Relaxed structures: F-43m HoNiSb(100) on Fd-3m Ge(100)

4 cells of HoNiSb(100) on 5 of Ge(100), with [01-1] along [01-3]; the film is strained by +0.8% and +0.8% in the plane and −0.2% along its normal. The learned potential PET-MAD placed the film on the substrate, for up to three pairs of terminations. DFT then relaxed up to 6 Å on each side of the interface, with the rest of the substrate held and the rest of the film rigid, and the same atoms of each slab alone.

The interface (80 Ge, 10 H, 32 Ho, 32 Ni and 32 Sb atoms), relaxed in r2SCAN+rVV10:
186
Lattice="4.0008 8.0016 0 -8.0016 4.0008 0 0 0 61.44" pbc="T T F"
H -2.807 2.016 6.753
H -1.188 2.007 6.758
H -6.807 6.016 6.753
H -5.189 6.008 6.758
H -2.807 6.016 6.753
H -1.188 6.008 6.758
H 1.194 6.016 6.753
H 2.812 6.008 6.758
H -2.807 10.017 6.753
H -1.188 10.009 6.758
Ge -3.996 2.009 7.697
Ge 0.005 2.009 7.697
Ge -3.996 6.01 7.697
Ge 0.005 6.01 7.697
Ge -3.996 10.011 7.697
Ge 0.003 0.008 9.074
Ge -3.997 4.009 9.074
Ge 0.003 4.009 9.074
Ge -3.997 8.01 9.074
Ge 0.003 8.01 9.074
Ge -5.998 4.005 10.483
Ge -1.997 4.005 10.483
Ge 2.004 4.005 10.483
Ge -1.997 8.006 10.483
Ge 2.004 8.006 10.483
Ge -1.999 2.005 11.905
Ge -6 6.005 11.905
Ge -1.999 6.005 11.905
Ge 2.001 6.005 11.905
Ge -2 10.006 11.905
Ge -4.001 2 13.321
Ge 0 2 13.321
Ge -4.001 6.001 13.321
Ge 0 6.001 13.321
Ge -4.001 10.002 13.321
Ge 0 0 14.736
Ge -4.001 4.001 14.736
Ge 0 4.001 14.736
Ge -4.001 8.002 14.736
Ge 0 8.002 14.736
Ge -6.001 4.001 16.15
Ge -2 4.001 16.15
Ge 2 4.001 16.15
Ge -2 8.002 16.15
Ge 2 8.002 16.15
Ge -2 2 17.565
Ge -6.001 6.001 17.565
Ge -2 6.001 17.565
Ge 2 6.001 17.565
Ge -2 10.002 17.565
Ge -4.001 2 18.979
Ge 0 2 18.979
Ge -4.001 6.001 18.979
Ge 0 6.001 18.979
Ge -4.001 10.002 18.979
Ge 0 0 20.394
Ge -4.001 4.001 20.394
Ge 0 4.001 20.394
Ge -4.001 8.002 20.394
Ge 0 8.002 20.394
Ge -6.001 4.001 21.808
Ge -2 4.001 21.808
Ge 2 4.001 21.808
Ge -2 8.002 21.808
Ge 2 8.002 21.808
Ge -2 2 23.223
Ge -6.001 6.001 23.223
Ge -2 6.001 23.223
Ge 2 6.001 23.223
Ge -2 10.002 23.223
Ge -4 6.025 24.641
Ge -0.015 5.953 24.637
Ge 0.003 9.938 24.629
Ge -4.003 10.081 24.632
Ge 0.015 2.016 24.651
Ge -4.004 3.97 25.989
Ge -4.008 8.077 26.018
Ge 0.002 0.058 26.113
Ge -0.005 3.989 26.119
Ge -0.019 7.926 26.06
Ge -2.06 3.914 27.502
Ge -5.955 3.996 27.48
Ge 2.036 4.084 27.519
Ge -2.019 8.038 27.458
Ge 1.965 7.979 27.51
Ge -5.407 6.027 28.704
Ge -2.574 6.002 28.659
Ge -2.848 1.952 28.86
Ge 2.738 6.048 28.948
Ge -1.699 10.008 28.961
Ni 2.026 8.051 29.984
Ni -3.946 6.006 30.416
Ho -0.139 9.137 31.431
Ho -3.708 10.871 31.364
Sb -0.964 1.867 31.52
Ho -1.748 4.879 31.473
Sb 1.101 6.147 31.523
Ho -6.139 7.13 31.479
Sb -4.863 4.123 31.686
Sb -2.991 7.888 31.671
Ni -2.922 2.981 33.118
Ni -6.929 4.974 33.101
Ni -0.933 7.02 33.103
Ni -4.927 9.039 33.1
Sb -1.911 4.993 34.633
Sb -5.939 7.011 34.631
Sb 0.07 9.001 34.633
Sb -3.921 11.005 34.616
Ho -0.927 1.986 34.661
Ho -4.927 3.997 34.706
Ho 1.081 6.015 34.66
Ho -2.928 8.007 34.699
Ni 0.076 4.001 36.214
Ni -3.925 6.001 36.214
Ni 2.076 8.002 36.214
Ni -1.925 10.002 36.214
Sb -0.924 2.001 37.779
Sb -4.925 4.001 37.779
Ho -1.925 5.001 37.779
Sb 1.076 6.001 37.779
Ho -5.926 7.002 37.779
Sb -2.925 8.002 37.779
Ho 0.076 9.002 37.779
Ho -3.925 11.002 37.779
Ni -2.925 3.001 39.344
Ni -6.926 5.001 39.344
Ni -0.924 7.002 39.344
Ni -4.925 9.002 39.344
Ho -0.924 2.001 40.908
Ho -4.925 4.001 40.908
Sb -1.925 5.001 40.908
Ho 1.076 6.001 40.908
Sb -5.926 7.002 40.908
Ho -2.925 8.002 40.908
Sb 0.076 9.002 40.908
Sb -3.925 11.002 40.908
Ni 0.076 4.001 42.473
Ni -3.925 6.001 42.473
Ni 2.076 8.002 42.473
Ni -1.925 10.002 42.473
Sb -0.924 2.001 44.038
Sb -4.925 4.001 44.038
Ho -1.925 5.001 44.038
Sb 1.076 6.001 44.038
Ho -5.926 7.002 44.038
Sb -2.925 8.002 44.038
Ho 0.076 9.002 44.038
Ho -3.925 11.002 44.038
Ni -2.925 3.001 45.603
Ni -6.926 5.001 45.603
Ni -0.924 7.002 45.603
Ni -4.925 9.002 45.603
Ho -0.924 2.001 47.168
Ho -4.925 4.001 47.168
Sb -1.925 5.001 47.168
Ho 1.076 6.001 47.168
Sb -5.926 7.002 47.168
Ho -2.925 8.002 47.168
Sb 0.076 9.002 47.168
Sb -3.925 11.002 47.168
Ni 0.076 4.001 48.732
Ni -3.925 6.001 48.732
Ni 2.076 8.002 48.732
Ni -1.925 10.002 48.732
Sb -0.924 1.994 50.304
Sb -4.92 4.009 50.304
Ho -1.917 5 50.305
Sb 1.082 6.01 50.304
Ho -5.927 7.007 50.304
Sb -2.924 7.996 50.304
Ho 0.074 9.008 50.304
Ho -3.917 11.001 50.305
Ni -2.921 3.004 51.865
Ni -6.922 5.005 51.863
Ni -0.921 7.005 51.863
Ni -4.921 9.005 51.865
Ho -0.957 1.929 53.435
Ho -4.88 4.083 53.432
Ho 1.121 6.084 53.432
Ho -2.957 7.93 53.435
Sb -1.912 5.003 53.48
Sb -5.928 7.01 53.481
Sb 0.074 9.01 53.481
Sb -3.913 11.005 53.48
Ni 0.077 4.004 54.602
Ni -1.923 10.005 54.602

The strained slab of F-43m HoNiSb(100) alone (32 Ho, 32 Ni and 32 Sb atoms), relaxed in r2SCAN+rVV10:
96
Lattice="4.0008 8.0016 0 -8.0016 4.0008 0 0 0 38.4" pbc="T T F"
Ni -3.918 6.011 7.194
Ni 2.083 8.011 7.194
Sb -0.914 2.019 8.227
Sb -4.923 4.003 8.227
Sb 1.078 6.003 8.227
Sb -2.914 8.02 8.227
Ho -1.845 4.974 8.294
Ho -5.993 7.048 8.294
Ho 0.008 9.049 8.294
Ho -3.845 10.976 8.294
Ni -2.918 3.01 9.858
Ni -6.919 5.011 9.858
Ni -0.917 7.011 9.858
Ni -4.918 9.011 9.858
Ho -0.922 2.001 11.38
Ho -4.913 4.021 11.38
Sb -1.91 5.007 11.386
Ho 1.088 6.021 11.38
Sb -5.926 7.015 11.386
Ho -2.923 8.002 11.38
Sb 0.075 9.016 11.386
Sb -3.91 11.008 11.386
Ni 0.083 4.011 12.94
Ni -3.917 6.011 12.94
Ni 2.084 8.011 12.94
Ni -1.917 10.012 12.94
Sb -0.917 2.01 14.505
Sb -4.918 4.011 14.505
Ho -1.917 5.011 14.505
Sb 1.084 6.011 14.505
Ho -5.918 7.011 14.505
Sb -2.917 8.011 14.505
Ho 0.083 9.012 14.505
Ho -3.917 11.012 14.505
Ni -2.917 3.01 16.07
Ni -6.918 5.011 16.07
Ni -0.917 7.011 16.07
Ni -4.918 9.012 16.07
Ho -0.917 2.01 17.634
Ho -4.918 4.011 17.634
Sb -1.917 5.011 17.634
Ho 1.084 6.011 17.634
Sb -5.918 7.011 17.634
Ho -2.917 8.011 17.634
Sb 0.083 9.012 17.634
Sb -3.917 11.012 17.634
Ni 0.083 4.011 19.199
Ni -3.917 6.011 19.199
Ni 2.084 8.011 19.199
Ni -1.917 10.012 19.199
Sb -0.917 2.01 20.764
Sb -4.918 4.011 20.764
Ho -1.917 5.011 20.764
Sb 1.084 6.011 20.764
Ho -5.918 7.011 20.764
Sb -2.917 8.011 20.764
Ho 0.083 9.012 20.764
Ho -3.917 11.012 20.764
Ni -2.917 3.01 22.329
Ni -6.918 5.011 22.329
Ni -0.917 7.011 22.329
Ni -4.918 9.012 22.329
Ho -0.917 2.01 23.894
Ho -4.918 4.011 23.894
Sb -1.917 5.011 23.894
Ho 1.084 6.011 23.894
Sb -5.918 7.011 23.894
Ho -2.917 8.011 23.894
Sb 0.083 9.012 23.894
Sb -3.917 11.012 23.894
Ni 0.083 4.011 25.458
Ni -3.917 6.011 25.458
Ni 2.084 8.011 25.458
Ni -1.917 10.012 25.458
Sb -0.916 2.004 27.03
Sb -4.912 4.019 27.03
Ho -1.909 5.009 27.031
Sb 1.09 6.019 27.03
Ho -5.92 7.017 27.03
Sb -2.916 8.005 27.03
Ho 0.082 9.017 27.03
Ho -3.91 11.01 27.031
Ni -2.913 3.013 28.591
Ni -6.915 5.014 28.589
Ni -0.913 7.014 28.589
Ni -4.914 9.014 28.591
Ho -0.949 1.938 30.161
Ho -4.872 4.093 30.158
Sb -1.904 5.013 30.206
Ho 1.129 6.093 30.158
Sb -5.92 7.019 30.207
Ho -2.95 7.939 30.161
Sb 0.081 9.02 30.207
Sb -3.905 11.014 30.206
Ni 0.085 4.014 31.328
Ni -1.915 10.015 31.328
